Relaxed structures: In(101) on LaAlO3(10−10) (rhombohedral perovskite structure)

The metal film is strained to fit the substrate, and the learned potential PET-MAD placed it. DFT then relaxed the substrate's upper half and the film's two nearest planes, with the rest of the film rigid.

The strained film alone (32 In atoms), relaxed in r2SCAN+rVV10:
32
Lattice="-2.028 4.9542 0 -12.1024 -4.9542 0 0 0 31.5576" pbc="T T F"
In -10.677 -4.222 17.407
In -4.618 -1.756 17.361
In -10.174 -1.123 17.446
In -1.59 -0.515 17.437
In -4.112 1.341 17.449
In -7.647 -2.982 17.458
In -7.156 0.106 17.481
In -1.098 2.586 17.486
In -12.476 -3.998 20.197
In -9.45 -2.756 20.211
In -6.421 -1.511 20.19
In -11.976 -0.893 20.211
In -3.41 -0.272 20.193
In -8.952 0.34 20.21
In -5.935 1.602 20.204
In -2.901 2.823 20.209
In -12.47 -3.857 23.223
In -9.444 -2.618 23.223
In -6.419 -1.38 23.223
In -11.971 -0.761 23.223
In -3.393 -0.141 23.223
In -8.946 0.478 23.223
In -5.92 1.717 23.223
In -2.894 2.955 23.223
In -11.409 -2.552 25.922
In -8.384 -1.314 25.922
In -5.358 -0.075 25.922
In -10.911 0.544 25.922
In -2.333 1.163 25.922
In -7.885 1.783 25.922
In -4.859 3.021 25.922
In -1.834 4.26 25.922

The substrate's slab alone (12 Al, 12 La and 36 O atoms), relaxed in r2SCAN+rVV10:
60
Lattice="-2.028 4.9542 0 -12.1024 -4.9542 0 0 0 31.5576" pbc="T T F"
O -9.143 -3.412 5.501
O -4.887 3.45 5.5
La -1.154 -0.43 6.414
La -9.204 1.975 6.414
O -8.427 -0.256 6.62
O -2.165 1.704 6.619
Al -4.099 -1.662 6.667
Al -12.167 0.79 6.667
O -12.676 -0.862 6.94
O -5.618 -0.837 6.939
O -11.534 -3.302 7.311
O -6.52 1.701 7.312
Al -7.066 -0.016 7.87
Al -1.026 2.49 7.869
La -10.05 -1.262 8.011
La -4.028 1.285 8.011
O -3.108 -1.03 8.05
O -11.018 1.033 8.05
O -7.554 -1.738 8.636
O -2.582 3.373 8.636
O -8.498 0.82 8.993
O -1.46 0.888 8.992
O -12.173 -1.861 9.473
O -5.961 0.223 9.473
La -11.146 -4.558 9.594
Al -2.006 -0.817 9.596
Al -10.082 1.654 9.596
La -7.12 2.866 9.595
O -9.612 -2.408 10.194
O -4.518 2.408 10.194
O -3.478 -0.042 10.493
O -10.588 0.069 10.494
Al -11.103 -1.662 11.062
La -8.02 -0.386 11.054
Al -5.059 0.831 11.063
La -1.965 2.083 11.053
O -7.15 -2.687 11.174
O -2.959 4.333 11.174
O -11.653 -3.367 11.652
O -6.646 1.661 11.652
O -12.552 -0.893 12.02
O -5.552 -0.734 12.02
O -9.998 -1.465 12.611
O -4.133 1.465 12.611
La -3.062 -1.208 12.652
La -11.11 1.191 12.652
Al -6.045 -2.458 12.781
Al -14.113 -0.01 12.78
O -8.625 0.779 13.334
O -1.579 0.828 13.333
O -7.489 -1.632 13.72
O -2.461 3.343 13.72
O -10.955 -4.175 14.036
Al -9.011 -0.812 13.984
Al -2.971 1.691 13.984
O -6.714 2.725 14.036
La -11.957 -2.044 14.245
La -5.935 0.505 14.245
O -10.257 -0.946 15.145
O -3.952 0.912 15.144

The strained film alone (32 In atoms), relaxed in r2SCAN+rVV10:
32
Lattice="-2.028 4.9542 0 -12.1024 -4.9542 0 0 0 31.5576" pbc="T T F"
In -10.762 -1.868 17.132
In -7.737 -0.629 17.132
In -13.289 -0.01 17.133
In -4.711 0.609 17.133
In -10.264 1.228 17.132
In -1.685 1.848 17.132
In -7.238 2.467 17.132
In -4.212 3.706 17.132
In -10.133 -3.626 19.928
In -7.107 -2.388 19.928
In -12.659 -1.768 19.928
In -4.082 -1.149 19.928
In -9.634 -0.53 19.928
In -1.056 0.09 19.928
In -6.608 0.709 19.928
In -3.583 1.947 19.928
In -12.117 -3.507 22.721
In -9.091 -2.269 22.721
In -6.066 -1.03 22.721
In -11.618 -0.411 22.721
In -3.04 0.208 22.721
In -8.593 0.827 22.721
In -5.567 2.066 22.721
In -2.541 3.304 22.721
In -11.056 -2.203 25.421
In -8.031 -0.964 25.421
In -13.583 -0.345 25.421
In -5.005 0.274 25.421
In -10.557 0.893 25.421
In -1.98 1.513 25.421
In -7.532 2.132 25.421
In -4.506 3.371 25.421
